Relaxed surfaces of Ca7Sc2O10 (C2/m)

Miller indices refer to the conventional cell with roughly a = 11.6 Å, b = 6.6 Å, c = 14.1 Å, beta = 105.8°. A slab's termination, or an adsorbate's site, needn't be the most stable one. Unless it was free, the lattice is the bulk crystal's, which may come from another functional.

A (11-2) slab (42 Ca, 60 O and 12 Sc atoms), relaxed in r2SCAN:
114
Lattice="6.6749 0 0 3.3089 16.6281 0 0 0 27.3727" pbc="T T F"
O 7.5 10.815 7.559
Ca 2.517 2.468 7.721
Ca 5.86 5.727 7.721
O 1.084 0.55 7.836
O 3.938 4.437 7.817
O 7.615 7.42 7.808
Ca 2.483 9.196 7.803
Ca 5.893 9.198 7.805
O 4.162 10.821 7.837
Ca 9.154 15.894 7.776
O 3.946 0.546 7.937
O 1.086 4.435 7.89
O 4.114 7.408 7.946
Ca 5.849 12.44 7.852
Ca 9.1 12.442 7.899
O 7.405 14.187 7.861
Sc 2.517 5.849 7.99
O 4.184 14.18 8.038
Sc 5.813 15.754 8.008
O 5.726 15.692 10.013
O 2.524 2.488 10.118
Ca 4.234 4.105 10.082
Ca 7.492 4.13 10.117
O 2.576 5.883 10.07
O 5.8 5.872 10.099
Sc 4.213 7.512 10.114
Ca 7.512 7.582 10.137
O 2.719 8.939 10.113
O 5.668 8.958 10.105
Ca 4.171 10.809 10.149
Ca 0.842 0.845 10.157
Ca 4.192 0.817 10.198
O 5.616 12.702 10.168
Sc 4.156 14.135 10.209
Ca 7.48 14.099 10.226
O 9.24 15.738 10.17
O 2.663 12.649 10.255
O 5.866 2.515 10.464
O 4.196 7.474 12.2
O 3.997 13.942 12.422
O 0.668 1.059 12.537
Ca 2.539 2.44 12.505
Sc 5.879 2.501 12.528
O 4.264 4.119 12.512
Ca 2.566 5.854 12.523
Ca 5.839 5.867 12.531
O 7.528 7.51 12.499
Ca 2.525 9.16 12.493
Ca 5.856 9.183 12.512
O 4.126 10.864 12.502
Sc 2.488 12.45 12.491
Ca 5.879 12.509 12.473
O 7.736 13.909 12.515
Ca 9.202 15.798 12.522
O 4.408 1.054 12.567
O 7.484 4.105 12.59
O 7.586 10.89 12.764
O 2.48 12.413 14.608
Ca 0.919 0.807 14.842
Ca 4.191 0.821 14.849
O 5.948 2.569 14.783
Sc 0.878 4.173 14.844
O 2.35 5.621 14.806
O 6.089 5.615 14.836
O 2.494 2.556 14.861
Ca 4.219 4.235 14.868
Ca 7.539 7.505 14.851
O 2.331 9.394 14.857
Ca 4.187 10.794 14.9
Sc 7.578 10.853 14.882
O 5.941 12.438 14.871
Ca 4.211 14.12 14.861
Ca 7.541 14.142 14.88
O 9.214 15.792 14.874
O 6.069 9.361 14.951
O 5.87 15.829 15.173
O 0.892 4.159 16.909
Ca 2.586 9.204 17.147
O 7.404 10.653 17.117
Ca 5.915 5.829 17.216
Ca 2.566 5.857 17.175
O 7.501 7.564 17.203
Sc 5.91 9.167 17.163
O 4.45 10.601 17.204
Ca 5.895 12.494 17.224
Ca 9.229 15.721 17.235
O 0.957 0.802 17.273
O 4.181 0.792 17.303
Ca 5.94 2.545 17.256
Ca 2.523 2.57 17.291
O 4.234 4.187 17.254
O 4.398 14.345 17.268
O 7.347 14.364 17.259
Sc 5.853 15.791 17.259
O 4.34 7.611 17.359
O 5.882 9.122 19.335
Sc 4.241 0.826 19.382
O 2.811 6.129 19.436
Sc 4.253 7.548 19.365
O 5.953 15.895 19.427
O 5.672 2.24 19.483
O 5.673 6.124 19.537
O 2.661 9.116 19.512
Ca 4.218 10.863 19.521
Ca 7.641 10.86 19.474
O 5.904 12.481 19.536
O 2.819 2.238 19.556
Ca 7.587 7.408 19.597
Ca 4.173 14.104 19.568
Ca 7.583 14.107 19.57
O 9.127 15.882 19.565
Ca 0.898 0.948 19.652
Ca 4.24 4.207 19.652
O 2.567 12.488 19.814

A (11-2) slab (42 Ca, 60 O and 12 Sc atoms), relaxed in r2SCAN:
114
Lattice="6.6749 0 0 3.3089 16.6281 0 0 0 27.3112" pbc="T T F"
O 5.708 2.393 7.669
Ca 7.499 7.475 7.74
Ca 4.164 10.952 7.687
Ca 7.485 14.151 7.7
Ca 0.816 0.703 7.773
Ca 4.159 4.098 7.811
O 5.823 5.799 7.777
Ca 4.169 7.52 7.775
O 2.434 9.186 7.755
O 5.889 9.165 7.801
O 6.069 12.209 7.78
O 8.94 12.232 7.829
O 2.547 2.414 7.858
Ca 7.411 4.021 7.869
Sc 7.511 10.813 7.9
O 8.887 16.068 7.871
O 2.494 5.842 7.969
O 6.036 16.01 8.026
Sc 4.219 0.882 8.092
O 7.502 10.785 9.896
O 1.043 0.593 10.111
O 4.025 0.68 10.133
O 1.021 4.376 10.142
O 3.95 4.379 10.11
Sc 2.499 5.828 10.086
Ca 5.83 5.766 10.108
O 7.587 7.421 10.092
Ca 5.85 9.185 10.147
O 4.164 10.84 10.088
Ca 2.497 12.517 10.121
Ca 5.826 12.497 10.106
O 7.431 14.186 10.09
Sc 5.788 15.751 10.096
Ca 9.203 15.8 10.12
Ca 2.451 2.479 10.16
O 4.097 7.414 10.16
Ca 2.493 9.196 10.15
O 4.23 14.212 10.403
O 5.781 15.732 12.258
Ca 4.218 4.117 12.421
O 2.573 5.88 12.367
O 2.721 8.929 12.448
O 5.644 8.925 12.438
Ca 0.859 0.817 12.493
Ca 4.195 0.799 12.503
O 2.518 2.494 12.502
Ca 7.498 4.157 12.458
O 5.791 5.872 12.463
Sc 4.176 7.485 12.474
Ca 7.522 7.559 12.46
Ca 4.174 10.836 12.46
O 5.634 12.706 12.497
Ca 7.483 14.104 12.513
Sc 4.209 14.161 12.535
O 9.242 15.751 12.517
O 2.689 12.669 12.569
O 5.879 2.536 12.786
O 4.179 7.457 14.525
O 4.003 13.951 14.743
Sc 5.882 2.508 14.837
O 4.267 4.121 14.849
O 7.54 7.498 14.809
Ca 2.524 9.175 14.818
Ca 5.863 9.193 14.808
O 4.125 10.87 14.794
Sc 2.483 12.459 14.776
Ca 5.884 12.517 14.799
O 7.732 13.915 14.814
O 0.662 1.063 14.863
O 4.414 1.068 14.873
Ca 2.536 2.433 14.851
O 7.485 4.113 14.944
Ca 2.56 5.836 14.853
Ca 5.839 5.876 14.891
Ca 9.193 15.784 14.851
O 7.586 10.888 15.053
O 9.137 12.408 16.908
Ca 0.89 0.797 17.161
Ca 4.208 0.807 17.164
O 2.471 2.571 17.219
O 5.961 2.578 17.152
Sc 0.884 4.164 17.225
Ca 4.228 4.226 17.204
O 2.362 5.616 17.169
O 6.108 5.614 17.201
Ca 7.607 7.514 17.151
O 6.033 9.313 17.178
O 2.34 9.399 17.2
Ca 4.164 10.82 17.191
Sc 7.579 10.87 17.215
O 5.936 12.435 17.221
Ca 4.195 14.103 17.19
Ca 7.541 14.124 17.205
O 9.203 15.781 17.223
O 5.865 15.835 17.416
Sc 5.839 9.11 19.219
O 0.889 4.151 19.342
O 7.33 10.611 19.285
Ca 2.647 5.972 19.442
O 4.48 10.553 19.44
Sc 5.856 15.807 19.411
O 4.169 0.828 19.51
Ca 5.889 2.473 19.536
O 4.235 4.193 19.534
Ca 5.899 5.895 19.501
O 7.511 7.579 19.453
Ca 2.567 9.289 19.539
O 4.427 14.389 19.483
O 7.298 14.412 19.531
O 0.949 0.806 19.557
Ca 2.559 2.517 19.571
O 4.35 7.6 19.642
Ca 5.882 12.469 19.611
Ca 9.203 15.668 19.625

A (201) slab (42 Ca, 60 O and 12 Sc atoms), relaxed in r2SCAN with the first 38 atoms held:
114
Lattice="6.6378 0 0 3.3189 16.6923 0 0 0 27.15" pbc="T T F"
O 3.319 1.584 12.244
O 6.638 8.255 12.226
Ca 1.604 6.606 12.54
Ca 5.034 6.606 12.54
O 3.319 8.294 12.455
Ca 4.979 9.942 12.527
Ca 8.297 9.942 12.527
O 6.638 11.608 12.521
Ca 4.949 13.248 12.487
Ca 8.326 13.248 12.487
O 6.638 14.964 12.462
O 6.638 1.604 12.558
Ca 1.659 3.27 12.552
Ca 4.979 3.27 12.552
O 3.319 4.918 12.625
O 3.319 14.941 12.617
Ca 5.007 16.656 12.593
Ca 8.268 16.656 12.593
O 3.319 11.628 12.835
O 6.638 4.957 12.854
Ca 6.638 1.6 14.925
O 1.536 3.502 14.907
O 5.102 3.502 14.907
Sc 3.319 4.881 14.901
Sc 6.638 4.969 14.894
O 1.783 6.348 14.887
O 4.854 6.348 14.887
Ca 3.319 8.25 14.87
O 4.791 10.159 14.904
O 8.485 10.159 14.904
Sc 3.319 11.605 14.89
Ca 6.638 11.561 14.9
O 4.861 13.271 14.897
O 8.414 13.271 14.897
Sc 3.319 14.937 14.904
Ca 6.638 14.981 14.895
O 4.791 16.384 14.89
O 8.485 16.384 14.89
O 6.638 4.95 7.555
O 3.319 11.623 7.554
Ca 4.972 16.639 7.828
Ca 8.303 16.639 7.828
O 6.638 1.592 7.872
Ca 1.623 3.331 7.862
Ca 5.015 3.331 7.862
O 3.319 4.955 7.918
Ca 1.62 6.566 7.895
Ca 5.018 6.566 7.895
Ca 4.94 9.995 7.883
Ca 8.335 9.995 7.883
O 6.638 11.621 7.904
Ca 4.935 13.241 7.869
Ca 8.34 13.241 7.869
O 3.319 14.974 7.874
O 3.319 1.581 7.974
O 6.638 8.262 8.023
O 6.638 14.986 8.022
O 3.319 8.309 8.064
Sc 3.319 1.623 10.166
Ca 6.638 1.678 10.188
O 1.844 3.062 10.165
O 4.794 3.062 10.165
Ca 3.319 4.948 10.214
O 1.789 6.864 10.185
O 4.848 6.864 10.185
Sc 6.638 8.238 10.17
Sc 3.319 8.326 10.165
O 5.074 9.706 10.172
O 8.202 9.706 10.172
Ca 6.638 11.61 10.182
O 5.17 13.53 10.178
O 8.106 13.53 10.178
Ca 3.319 14.934 10.193
Sc 6.638 14.973 10.151
O 5.108 16.613 10.165
O 8.168 16.613 10.165
O 3.319 4.896 16.938
O 3.319 14.92 16.956
O 6.638 4.934 17.192
Ca 4.97 9.877 17.199
Ca 8.306 9.877 17.199
O 3.319 11.607 17.194
Ca 1.702 3.28 17.259
Ca 4.936 3.28 17.259
Ca 1.663 6.569 17.257
Ca 4.975 6.569 17.257
O 3.319 8.236 17.261
O 6.638 11.569 17.329
Ca 4.937 13.306 17.327
Ca 8.339 13.306 17.327
O 6.638 14.928 17.313
Ca 4.995 16.585 17.27
Ca 8.28 16.585 17.27
O 6.638 1.538 17.353
O 3.319 1.623 17.523
O 6.638 8.28 17.478
Sc 6.638 11.536 19.418
Sc 6.638 1.511 19.458
Sc 3.319 1.644 19.503
Sc 6.638 8.267 19.468
O 1.808 0.198 19.567
O 4.83 0.198 19.567
O 1.475 2.951 19.551
O 5.163 2.951 19.551
O 1.438 6.846 19.578
O 5.2 6.846 19.578
O 5.124 9.927 19.575
O 8.151 9.927 19.575
O 5.204 12.946 19.572
O 8.071 12.946 19.572
Ca 6.638 4.912 19.699
Ca 3.319 8.119 19.681
Ca 3.319 11.64 19.685
Ca 6.638 14.932 19.725
